Relaxed structures: P42/mnm V8N(100) on Fm-3m Cu(100)

3 cells of V8N(100) on 12 of Cu(100), with [011] along [01-5]; the film is strained by +3.8% and −4.2% in the plane and +0.6% along its normal. The learned potential PET-MAD placed the film on the substrate, for up to three pairs of terminations. DFT then relaxed up to 6 Å on each side of the interface, with the rest of the substrate held and the rest of the film rigid, and the same atoms of each slab alone.

The interface (84 Cu, 9 N and 72 V atoms), relaxed in r2SCAN+rVV10:
165
Lattice="5.0479 7.5718 0 -5.0479 7.5718 0 0 0 38.4" pbc="T T F"
Cu 0 -0.001 7.331
Cu 0 2.523 7.331
Cu -2.524 5.047 7.331
Cu 0 5.047 7.331
Cu 2.524 5.047 7.331
Cu -2.524 7.57 7.331
Cu 0 7.571 7.331
Cu 2.524 7.571 7.331
Cu -2.524 10.094 7.331
Cu 0 10.095 7.331
Cu 2.524 10.095 7.331
Cu 0 12.618 7.331
Cu -1.263 3.784 9.049
Cu 1.261 3.784 9.049
Cu -3.787 6.308 9.049
Cu -1.263 6.308 9.049
Cu 1.261 6.308 9.049
Cu 3.785 6.308 9.049
Cu -3.787 8.832 9.049
Cu -1.263 8.832 9.049
Cu 1.261 8.832 9.049
Cu 3.785 8.832 9.049
Cu -1.263 11.356 9.049
Cu 1.261 11.356 9.049
Cu 0.001 0.001 10.827
Cu 0.001 2.525 10.827
Cu -2.523 5.049 10.827
Cu 0.001 5.049 10.827
Cu 2.525 5.049 10.827
Cu -2.523 7.573 10.827
Cu 0.001 7.573 10.827
Cu 2.525 7.573 10.827
Cu -2.523 10.097 10.827
Cu 0.001 10.097 10.827
Cu 2.525 10.097 10.827
Cu 0.001 12.62 10.827
Cu -1.262 3.786 12.581
Cu 1.262 3.786 12.581
Cu -3.786 6.31 12.581
Cu -1.262 6.31 12.581
Cu 1.262 6.31 12.581
Cu 3.786 6.31 12.581
Cu -3.786 8.834 12.581
Cu -1.262 8.834 12.581
Cu 1.262 8.834 12.581
Cu 3.786 8.834 12.581
Cu -1.262 11.358 12.581
Cu 1.262 11.358 12.581
Cu 0.012 2.525 14.344
Cu 0.009 5.049 14.349
Cu 2.526 5.046 14.341
Cu -2.532 7.577 14.345
Cu 0.001 7.582 14.332
Cu 2.507 7.562 14.346
Cu 5.036 7.566 14.339
Cu -2.514 10.095 14.337
Cu 0.005 10.088 14.347
Cu 2.527 10.087 14.342
Cu -0.001 12.607 14.349
Cu -2.517 5.046 14.362
Cu -1.205 3.773 16.093
Cu 1.325 3.796 16.11
Cu -3.83 6.32 16.082
Cu 1.237 6.308 16.124
Cu 3.734 6.281 16.102
Cu -1.245 6.362 16.073
Cu -1.268 8.842 16.125
Cu 1.235 8.804 16.122
Cu 3.774 8.811 16.073
Cu -3.784 8.854 16.089
Cu -1.24 11.329 16.107
Cu 1.29 11.316 16.096
Cu -2.467 5.129 17.73
Cu 4.869 7.546 17.829
Cu 2.638 10.048 17.826
Cu 0.028 12.52 17.837
Cu 0.159 2.531 17.889
Cu 0.028 5.041 17.882
Cu -2.699 7.62 17.899
Cu 2.574 5.058 17.952
Cu -0.191 7.574 17.998
Cu 2.327 7.552 17.977
Cu 0.135 10.048 17.987
Cu -2.365 10.124 17.966
V 3.856 8.888 19.701
V 2.035 11.447 19.712
V 0.719 13.882 19.757
V -3.842 8.799 19.943
V -0.638 3.74 20.004
V 1.756 3.746 20.006
V -1.999 6.294 19.972
V -1.452 8.801 19.997
V 0.338 6.231 20.067
V 1.108 8.805 20.092
V -0.711 11.306 20.132
V 2.811 6.295 20.182
N 1.013 10.634 21.036
N -0.568 13.179 20.981
N 2.779 8.138 21.051
V 4.409 7.415 22.024
V 2.681 9.944 22.026
V 1.004 12.45 22.038
V 0.218 2.439 22.058
V -1.462 4.963 22.077
V -3.112 7.501 22.063
V 0.978 4.921 22.179
V -0.7 7.447 22.17
V -2.411 9.986 22.157
V 1.683 7.353 22.404
V -0.037 9.858 22.396
V -1.673 12.402 22.384
V -0.862 3.569 24.049
V -2.537 6.091 24.047
V -4.223 8.621 24.046
V 3.496 8.713 24.294
V 1.806 11.237 24.296
V 0.134 13.758 24.287
V 1.847 3.632 24.429
V 0.171 6.153 24.438
V 2.767 6.224 24.384
V -1.52 8.673 24.434
V 1.075 8.755 24.387
V -0.62 11.276 24.387
N 0.231 4.343 25.406
N -1.451 6.866 25.406
N -3.134 9.39 25.406
V 0.298 2.543 26.382
V -1.385 5.066 26.382
V 4.442 7.506 26.415
V -3.068 7.59 26.382
V 2.759 10.03 26.415
V 1.077 12.554 26.415
V 2.008 7.545 26.522
V 0.326 10.069 26.522
V -1.357 12.593 26.522
V 1.319 5.136 26.752
V -0.364 7.66 26.752
V -2.046 10.184 26.752
V 3.794 8.88 28.404
V 2.111 11.405 28.404
V 0.429 13.928 28.404
V -0.516 3.755 28.622
V -2.199 6.279 28.622
V -3.882 8.803 28.622
V 1.956 3.74 28.707
V 0.273 6.264 28.707
V -1.409 8.788 28.707
V 2.827 6.319 28.81
V 1.144 8.843 28.81
V -0.538 11.367 28.81
N 2.739 8.106 29.882
N 1.057 10.63 29.882
N -0.626 13.153 29.882
V 4.527 7.495 30.518
V 2.844 10.019 30.518
V 1.162 12.543 30.518
V 0.301 2.462 30.669
V 1.032 4.947 30.71
V -1.382 4.986 30.669
V -3.064 7.51 30.669
V -0.65 7.471 30.71
V -2.333 9.994 30.71
V 1.603 7.288 31.142
V -0.079 9.812 31.142
V -1.762 12.336 31.142

The strained slab of P42/mnm V8N(100) alone (9 N and 72 V atoms), relaxed in r2SCAN+rVV10:
81
Lattice="5.0479 7.5718 0 -5.0479 7.5718 0 0 0 25.6" pbc="T T F"
V 3.883 8.903 7.03
V 2.2 11.427 7.031
V 0.518 13.951 7.03
V -0.557 3.737 7.477
V 1.832 3.706 7.462
V 0.149 6.23 7.462
V -2.239 6.261 7.477
V -3.922 8.785 7.477
V -1.534 8.754 7.462
V 2.653 6.203 7.643
V 0.97 8.727 7.643
V -0.713 11.251 7.643
N 2.761 8.134 8.321
N 1.078 10.658 8.321
N -0.604 13.182 8.321
V 4.376 7.423 9.374
V 2.693 9.947 9.374
V 1.011 12.471 9.374
V 0.201 2.422 9.497
V -1.481 4.946 9.497
V -3.164 7.47 9.497
V 0.968 4.917 9.577
V -0.715 7.441 9.577
V -2.397 9.965 9.577
V 1.698 7.356 9.776
V 0.015 9.88 9.776
V -1.667 12.404 9.776
V -0.859 3.552 11.455
V -2.541 6.076 11.455
V -4.224 8.6 11.455
V 3.487 8.7 11.679
V 1.804 11.223 11.679
V 0.122 13.747 11.679
V 1.863 3.619 11.84
V 0.18 6.143 11.84
V 2.763 6.222 11.774
V -1.503 8.667 11.84
V 1.081 8.746 11.774
V -0.602 11.27 11.774
N 0.238 4.33 12.803
N -1.445 6.854 12.803
N -3.127 9.378 12.803
V 0.304 2.53 13.779
V -1.379 5.054 13.779
V 4.449 7.494 13.812
V -3.061 7.578 13.779
V 2.766 10.018 13.812
V 1.083 12.542 13.812
V 2.015 7.533 13.919
V 0.332 10.057 13.919
V -1.35 12.581 13.919
V 1.326 5.124 14.149
V -0.357 7.648 14.149
V -2.04 10.172 14.149
V 3.801 8.868 15.801
V 2.118 11.392 15.801
V 0.435 13.916 15.801
V -0.51 3.743 16.019
V -2.193 6.267 16.019
V -3.875 8.791 16.019
V 1.963 3.728 16.104
V 0.28 6.252 16.104
V -1.403 8.776 16.104
V 2.833 6.307 16.207
V 1.151 8.831 16.207
V -0.532 11.354 16.207
N 2.746 8.093 17.279
N 1.063 10.617 17.279
N -0.62 13.141 17.279
V 4.533 7.483 17.915
V 2.851 10.007 17.915
V 1.168 12.531 17.915
V 0.307 2.449 18.066
V 1.039 4.934 18.107
V -1.375 4.973 18.066
V -3.058 7.497 18.066
V -0.644 7.458 18.107
V -2.326 9.982 18.107
V 1.61 7.276 18.539
V -0.073 9.8 18.539
V -1.756 12.324 18.539

The interface (84 Cu, 9 N and 72 V atoms), relaxed in r2SCAN+rVV10:
165
Lattice="5.0479 7.5718 0 -5.0479 7.5718 0 0 0 38.4" pbc="T T F"
Cu 0 -0.001 7.027
Cu 0 2.523 7.027
Cu -2.524 5.047 7.027
Cu 0 5.047 7.027
Cu 2.524 5.047 7.027
Cu -2.524 7.57 7.027
Cu 0 7.571 7.027
Cu 2.524 7.571 7.027
Cu -2.524 10.094 7.027
Cu 0 10.095 7.027
Cu 2.524 10.095 7.027
Cu 0 12.618 7.027
Cu -1.263 3.784 8.745
Cu 1.261 3.784 8.745
Cu -3.787 6.308 8.745
Cu -1.263 6.308 8.745
Cu 1.261 6.308 8.745
Cu 3.785 6.308 8.745
Cu -3.787 8.832 8.745
Cu -1.263 8.832 8.745
Cu 1.261 8.832 8.745
Cu 3.785 8.832 8.745
Cu -1.263 11.356 8.745
Cu 1.261 11.356 8.745
Cu 0.001 0.001 10.523
Cu 0.001 2.525 10.523
Cu -2.523 5.049 10.523
Cu 0.001 5.049 10.523
Cu 2.525 5.049 10.523
Cu -2.523 7.573 10.523
Cu 0.001 7.573 10.523
Cu 2.525 7.573 10.523
Cu -2.523 10.097 10.523
Cu 0.001 10.097 10.523
Cu 2.525 10.097 10.523
Cu 0.001 12.62 10.523
Cu -1.262 3.786 12.277
Cu 1.262 3.786 12.277
Cu -3.786 6.31 12.277
Cu -1.262 6.31 12.277
Cu 1.262 6.31 12.277
Cu 3.786 6.31 12.277
Cu -3.786 8.834 12.277
Cu -1.262 8.834 12.277
Cu 1.262 8.834 12.277
Cu 3.786 8.834 12.277
Cu -1.262 11.358 12.277
Cu 1.262 11.358 12.277
Cu 0.034 2.578 14.019
Cu 0.047 5.104 14.047
Cu 2.501 7.523 14.032
Cu 0.002 7.593 14.047
Cu 2.475 10.131 14.032
Cu -0.045 12.568 14.048
Cu -0.019 15.102 14.036
Cu 2.527 5.021 14.061
Cu -2.532 5.072 14.058
Cu -2.498 7.588 14.06
Cu -2.48 10.126 14.075
Cu -0.031 10.072 14.075
Cu 3.725 8.851 15.598
Cu -1.195 3.87 15.701
Cu -3.878 6.257 15.731
Cu -3.759 8.9 15.692
Cu -1.177 6.404 15.826
Cu 1.247 8.765 15.825
Cu 1.154 11.328 15.835
Cu 1.383 3.898 15.915
Cu 3.687 6.1 15.899
Cu 1.302 6.382 15.907
Cu -1.241 8.836 15.967
Cu -1.257 11.258 16.02
Cu 4.823 7.632 17.201
Cu 0.014 2.544 17.3
Cu -2.503 5.065 17.303
Cu 2.612 10.09 17.317
Cu -2.751 7.559 17.376
Cu 0.082 5.216 17.615
Cu 0.23 9.866 17.716
Cu 2.542 6.237 18.241
Cu 0.292 7.529 18.307
Cu -1.009 11.732 18.488
Cu 1.672 3.725 18.762
Cu -1.676 9.065 18.927
V 0.463 13.806 19.018
V 3.501 8.64 19.116
V -1.012 3.718 19.234
V -4.193 8.775 19.2
V 1.651 11.41 19.188
V -1.957 6.344 19.319
V 1.663 7.832 20.521
V -0.055 10.335 20.541
V 3.271 5.341 20.58
V 0.856 5.359 20.672
V -0.664 7.828 20.996
V -2.41 10.434 20.99
V 0.207 2.725 21.061
V -3.111 7.798 21.104
V -1.467 5.23 21.212
V 4.378 7.777 21.21
V 2.64 10.28 21.227
V 0.999 12.87 21.227
N 2.636 8.425 22.073
N 0.926 10.966 22.075
N -0.726 13.495 22.065
V 1.84 4.101 23.02
V 0.196 6.593 23.049
V 2.705 6.669 23.027
V 1.013 9.176 23.022
V -0.687 11.709 23.003
V -1.512 9.141 23.063
V -0.591 4.098 23.175
V -2.263 6.659 23.205
V -3.948 9.174 23.174
V 3.732 9.242 23.441
V 2.035 11.767 23.446
V 0.364 14.299 23.441
V 1.218 5.474 25.053
V -0.464 7.998 25.053
V -2.147 10.522 25.053
V 1.908 7.891 25.321
V 0.226 10.415 25.321
V -1.457 12.939 25.321
V 0.211 2.887 25.45
V -1.472 5.411 25.45
V -3.155 7.935 25.45
V 4.353 7.852 25.417
V 2.67 10.376 25.417
V 0.987 12.9 25.417
N 0.143 4.687 26.426
N -1.539 7.211 26.426
N -3.222 9.735 26.426
V 1.766 3.969 27.383
V 0.084 6.493 27.383
V 2.684 6.572 27.416
V -1.599 9.017 27.383
V 1.002 9.096 27.416
V -0.681 11.62 27.416
V 3.442 9.069 27.537
V 1.759 11.593 27.537
V 0.076 14.117 27.537
V 0.764 1.387 27.81
V -0.919 3.91 27.81
V -2.601 6.434 27.81
V 3.354 5.207 29.4
V 1.671 7.731 29.4
V -0.012 10.255 29.4
V 0.908 5.287 29.579
V -0.774 7.811 29.579
V -2.457 10.335 29.579
V 0.118 2.766 29.785
V -1.564 5.29 29.785
V 4.249 7.721 29.774
V -3.247 7.814 29.785
V 2.567 10.245 29.774
V 0.884 12.769 29.774
N 2.778 8.542 30.903
N 1.095 11.066 30.903
N -0.588 13.59 30.903
V 2.63 6.594 31.429
V 0.948 9.118 31.429
V -0.735 11.642 31.429
V 1.725 4.085 31.458
V 0.042 6.609 31.458
V -1.64 9.133 31.458

The strained slab of P42/mnm V8N(100) alone (9 N and 72 V atoms), relaxed in r2SCAN+rVV10:
81
Lattice="5.0479 7.5718 0 -5.0479 7.5718 0 0 0 25.6" pbc="T T F"
V 0.624 1.381 6.593
V -1.059 3.905 6.593
V -2.741 6.429 6.593
V 3.71 8.803 6.59
V 2.028 11.327 6.589
V 0.345 13.851 6.59
V 3.231 5.326 8.126
V 1.548 7.849 8.126
V -0.134 10.373 8.126
V 0.855 5.381 8.436
V -0.828 7.906 8.436
V -2.511 10.429 8.436
V 0.134 2.856 8.571
V -1.549 5.38 8.571
V -3.231 7.904 8.571
V 4.346 7.838 8.73
V 2.664 10.362 8.731
V 0.982 12.886 8.731
N 2.59 8.479 9.565
N 0.908 11.003 9.565
N -0.775 13.527 9.565
V 2.627 6.685 10.512
V 0.944 9.209 10.512
V -0.739 11.733 10.512
V 1.801 4.114 10.561
V 0.119 6.638 10.561
V -1.564 9.162 10.561
V 1.059 1.623 10.691
V -0.624 4.147 10.691
V -2.306 6.671 10.691
V 3.682 9.277 10.938
V 1.999 11.801 10.938
V 0.316 14.325 10.938
V 1.177 5.497 12.558
V -0.505 8.02 12.558
V -2.188 10.544 12.558
V 3.55 5.39 12.826
V 1.867 7.914 12.826
V 0.184 10.438 12.826
V 4.311 7.874 12.922
V 2.629 10.398 12.922
V 0.946 12.922 12.922
V 0.169 2.909 12.955
V -1.513 5.433 12.955
V -3.196 7.957 12.955
N 0.102 4.709 13.93
N -1.581 7.233 13.93
N -3.263 9.757 13.93
V 1.725 3.991 14.888
V 0.042 6.515 14.888
V 2.643 6.595 14.921
V -1.64 9.039 14.888
V 0.961 9.119 14.921
V -0.722 11.643 14.921
V 3.4 9.091 15.042
V 1.718 11.615 15.042
V 0.035 14.139 15.042
V 0.723 1.409 15.315
V -0.96 3.933 15.315
V -2.643 6.457 15.315
V 3.312 5.229 16.905
V 1.63 7.753 16.905
V -0.053 10.277 16.905
V 0.867 5.309 17.084
V -0.816 7.833 17.084
V -2.498 10.357 17.084
V 0.077 2.788 17.29
V -1.606 5.312 17.29
V 4.208 7.744 17.279
V -3.288 7.836 17.29
V 2.526 10.268 17.279
V 0.843 12.791 17.279
N 2.736 8.564 18.408
N 1.054 11.088 18.408
N -0.629 13.612 18.408
V 2.589 6.616 18.934
V 0.906 9.14 18.934
V -0.776 11.664 18.934
V 1.684 4.108 18.963
V 0.001 6.632 18.963
V -1.681 9.155 18.963
